Relaxed structures from a DFT study of interstitial Cl in amorphous In-Zn oxide (In:Zn = 1:1)

They can include metastable forms and reference structures, such as a clean host or a free molecule. Learned potentials proposed many of the starting structures, and made any amorphous part.

A periodic cell (ClIn36O90Zn36, charge -1), relaxed in r2SCAN:
163
Lattice="12.7925 0 0 0 12.7925 0 0 0 12.7925" pbc="T T T"
Zn 9.081 9.674 0.093
O 2.885 3.938 0.294
O 8.474 5.923 0.446
In 12.519 0.917 0.551
O 1.78 1.329 0.586
Zn 4.756 3.331 0.61
O 11.342 6.399 0.645
In 6.589 6.808 0.693
O 11.914 3.05 0.845
In 0.095 8.028 0.762
O 7.354 8.879 0.828
O 8.616 2.668 0.892
In 5.738 12.617 0.915
O 3.765 12.039 0.973
O 10.546 0.652 1.188
O 1.482 6.592 1.185
O 1.413 10.207 1.277
O 7.704 0.039 1.36
Zn 12.282 4.951 1.623
O 9.495 10.166 1.907
Zn 9.661 6.124 2.015
In 3.366 9.809 1.953
Zn 2.287 3.48 2.141
In 10.335 2.659 2.219
In 2.442 0.164 2.287
Zn 7.365 1.937 2.251
O 5.686 2.966 2.353
O 0.398 12.621 2.39
O 5.724 6.795 2.538
In 9.517 12.167 2.496
O 12.219 8.696 2.555
O 0.807 4.489 2.901
O 10.624 4.689 2.945
In 7.598 9.468 2.857
O 5.396 9.886 2.926
Zn 2.112 6.295 3.003
O 8.928 7.632 2.969
Zn 10.445 8.843 3.042
In 0.244 10.544 3.013
O 5.71 0.148 3.235
O 2.777 1.933 3.284
O 3.44 4.788 3.306
O 8.883 1.342 3.394
O 3.002 8.118 3.366
In 5.517 4.93 3.46
Cl 7.908 4.65 3.629
O 2.902 11.352 3.665
O 11.242 11.668 3.798
In 4.736 1.855 3.977
O 11.577 2.144 3.98
Zn 12.438 0.45 4.09
In 5.01 8.098 4.123
O 8.334 11.235 4.05
Zn 4.826 11.326 4.229
Zn 0.068 3.61 4.437
Zn 7.179 12.66 4.565
O 7.09 8.587 4.827
Zn 10.175 4.855 4.909
Zn 8.823 7.599 4.942
O 0.83 9.739 4.895
Zn 9.852 1.732 4.995
O 10.296 9.082 5.005
O 5.325 3.485 5.153
O 1.649 6.251 5.163
O 4.912 6.286 5.226
In 3.179 4.742 5.418
In 10.048 11.127 5.439
O 0.893 0.077 5.614
O 4.016 0.616 5.569
In 2.192 8.182 5.636
O 1.627 3.301 5.677
O 3.879 9.502 5.699
Zn 2.3 1.489 5.759
In 2.279 11.2 5.778
O 6.005 11.383 5.808
O 9.184 3.305 5.879
Zn 12.043 9.06 5.911
O 11.847 4.356 5.994
O 9.618 6.321 5.983
O 7.274 1.048 6.099
O 10.332 0.395 6.315
In 7.048 3.17 6.429
Zn 0.264 5.811 6.513
In 7.08 9.757 6.562
O 11.623 10.806 6.931
Zn 12.225 0.089 7.028
O 12.367 7.534 7.03
O 8.634 11.02 7.043
In 5.393 0.143 7.145
In 5.402 6.265 7.253
In 10.597 3.248 7.444
O 3.798 4.692 7.414
O 1.769 9.834 7.408
O 7.055 4.952 7.501
O 3.248 7.396 7.496
Zn 0.933 3.152 7.572
In 8.606 0.31 7.661
O 5.989 8.419 7.719
O 2.392 1.778 7.797
In 10.505 6.909 7.779
O 3.759 11.657 7.764
In 3.85 9.419 7.93
O 5.746 2.196 7.968
O 12.179 2.02 8.075
O 9.419 8.618 8.188
O 0.981 5.017 8.306
Zn 10.164 10.439 8.308
Zn 0.247 10.397 8.382
O 8.908 2.329 8.511
O 10.236 4.953 8.524
In 3.91 2.932 8.572
O 0.566 12.353 8.645
O 6.807 12.618 8.845
In 2.874 5.949 9.007
In 2.595 0.032 9.066
In 8.275 4.75 9.223
O 5.101 6.22 9.378
O 9.681 12.277 9.383
O 11.616 10.192 9.671
Zn 12.663 5.469 9.816
In 6.209 7.942 9.851
In 12.612 0.942 10.006
O 4.244 1.131 9.99
O 11.383 6.835 10.007
Zn 8.974 8.502 10.021
O 4.32 9.223 9.958
Zn 9.537 1.501 10.133
In 6.274 1.631 10.059
O 3.508 4.128 10.226
O 8.111 6.654 10.182
O 6.864 3.677 10.455
O 7.407 9.569 10.451
O 1.682 1.622 10.566
Zn 11.865 8.569 10.639
In 7.702 11.636 10.562
Zn 5.256 4.938 10.854
O 2.39 6.7 10.907
Zn 10.893 11.457 10.996
O 2.563 11.733 11.001
O 11.128 1.784 11.112
O 7.931 1.001 11.157
Zn 4.162 10.726 11.212
Zn 2.009 3.35 11.331
O 9.683 4.349 11.255
O 0.375 4.468 11.37
Zn 3.6 7.992 11.527
In 9.976 6.402 11.706
O 10.032 8.514 11.678
Zn 11.43 3.592 11.814
O 5.585 7.546 11.833
O 0.461 9.019 11.817
O 12.531 12.247 11.766
O 5.925 11.434 11.88
In 3.218 0.758 11.971
O 9.266 11.439 12.011
Zn 1.117 10.817 12.152
In 7.877 4.026 12.369
Zn 1.977 5.615 12.446
Zn 6.013 9.506 12.434
O 5.081 1.563 12.606
O 5.899 4.808 12.725
Zn 8.961 0.672 12.777
O 3.978 9.41 12.784

A periodic cell (ClIn36O90Zn36, charge -1), relaxed in HSE06:
163
Lattice="12.7925 0 0 0 12.7925 0 0 0 12.7925" pbc="T T T"
Zn 9.057 9.674 0.085
O 2.897 3.93 0.296
O 8.476 5.927 0.44
In 12.513 0.886 0.58
O 1.767 1.266 0.58
Zn 4.774 3.33 0.622
O 11.369 6.387 0.663
In 6.59 6.79 0.662
In 0.102 8.008 0.768
O 7.335 8.861 0.834
O 8.613 2.67 0.876
O 11.906 3.009 0.857
In 5.721 12.588 0.942
O 3.774 11.963 1.044
O 10.533 0.632 1.185
O 1.56 6.655 1.169
O 1.427 10.225 1.292
O 7.68 0.041 1.375
Zn 12.239 4.908 1.652
In 3.377 9.832 1.934
O 9.465 10.181 1.9
Zn 9.632 6.109 2.031
Zn 2.292 3.484 2.148
Zn 7.367 1.942 2.239
In 10.323 2.635 2.215
In 2.44 0.15 2.288
O 5.698 2.978 2.374
O 0.4 12.611 2.408
O 5.73 6.746 2.503
O 12.207 8.725 2.519
In 9.507 12.171 2.504
In 7.608 9.472 2.849
O 0.807 4.502 2.899
O 10.6 4.662 2.944
O 5.402 9.874 2.924
Zn 2.132 6.291 2.985
O 8.942 7.647 2.963
Zn 10.444 8.878 3.036
In 0.251 10.539 3.008
O 2.799 1.922 3.248
O 5.693 0.142 3.253
O 3.447 4.786 3.321
O 8.896 1.353 3.383
O 3.039 8.129 3.371
In 5.521 4.909 3.467
Cl 7.906 4.668 3.66
O 2.873 11.361 3.69
O 11.237 11.654 3.79
In 4.73 1.849 3.978
O 11.578 2.144 3.977
O 8.341 11.235 4.05
Zn 12.425 0.441 4.095
In 5.053 8.066 4.054
Zn 4.796 11.304 4.242
Zn 0.068 3.61 4.446
Zn 7.16 12.639 4.566
O 7.093 8.592 4.811
Zn 10.177 4.846 4.935
Zn 8.848 7.614 4.932
O 0.832 9.694 4.88
Zn 9.854 1.731 4.997
O 10.314 9.088 5
O 5.333 3.477 5.142
O 1.662 6.258 5.167
O 4.91 6.306 5.207
In 3.171 4.742 5.413
In 10.057 11.118 5.438
O 0.883 0.075 5.627
O 4.024 0.646 5.589
In 2.262 8.176 5.568
O 1.636 3.296 5.676
O 3.856 9.559 5.71
Zn 2.3 1.477 5.806
In 2.209 11.173 5.756
O 5.997 11.386 5.806
O 9.187 3.296 5.892
Zn 12.054 9.049 5.931
O 11.855 4.356 6.024
O 9.628 6.335 5.981
O 7.28 1.042 6.094
O 10.332 0.372 6.3
In 7.05 3.161 6.404
Zn 0.278 5.829 6.526
In 7.055 9.763 6.536
O 11.626 10.805 6.936
Zn 12.219 0.103 7.048
O 8.629 10.989 7.019
In 5.395 0.141 7.137
O 12.345 7.525 7.055
In 5.395 6.296 7.224
O 3.805 4.709 7.391
O 1.767 9.899 7.423
In 10.573 3.257 7.476
O 7.018 4.953 7.455
O 3.251 7.426 7.477
In 8.609 0.277 7.637
Zn 0.919 3.176 7.569
O 5.989 8.432 7.703
O 2.396 1.808 7.826
In 10.501 6.899 7.785
O 5.744 2.205 7.937
In 3.822 9.454 7.923
O 3.819 11.682 7.854
O 12.167 2.043 8.083
O 9.449 8.6 8.231
O 1.006 5.04 8.32
Zn 10.167 10.422 8.307
Zn 0.245 10.443 8.406
O 8.912 2.265 8.484
O 10.143 4.965 8.509
In 3.927 2.954 8.557
O 0.587 12.394 8.664
O 6.815 12.616 8.824
In 2.901 5.969 8.98
In 2.625 0.066 9.084
In 8.2 4.827 9.181
O 5.108 6.23 9.345
O 9.651 12.242 9.374
O 11.618 10.204 9.686
In 6.173 7.965 9.837
Zn 12.771 5.538 9.879
O 4.298 9.216 9.943
In 12.642 0.965 10.022
O 4.284 1.192 10.013
In 6.326 1.647 9.967
O 11.403 6.817 10.035
Zn 8.939 8.472 10.044
Zn 9.535 1.456 10.111
O 3.531 4.149 10.198
O 8.048 6.663 10.184
O 6.898 3.683 10.424
O 7.383 9.571 10.444
O 1.708 1.628 10.573
Zn 11.842 8.58 10.647
In 7.675 11.632 10.56
Zn 5.275 4.948 10.835
O 2.368 6.684 10.876
Zn 10.877 11.473 10.993
O 2.578 11.758 11.015
O 7.912 0.994 11.14
O 11.128 1.785 11.072
Zn 4.157 10.718 11.209
Zn 2.051 3.364 11.31
O 9.725 4.372 11.293
O 0.406 4.463 11.402
Zn 3.579 7.981 11.511
In 10.02 6.394 11.734
O 10.015 8.489 11.69
Zn 11.451 3.569 11.82
O 5.567 7.521 11.819
O 0.431 9.024 11.844
O 12.519 12.26 11.772
O 5.917 11.42 11.896
In 3.219 0.764 11.975
O 9.239 11.435 11.997
Zn 1.101 10.823 12.167
In 7.913 4.033 12.343
Zn 5.995 9.486 12.439
Zn 1.972 5.609 12.455
O 5.014 1.522 12.716
O 5.931 4.782 12.698
Zn 8.927 0.656 12.78
O 3.97 9.391 12.773
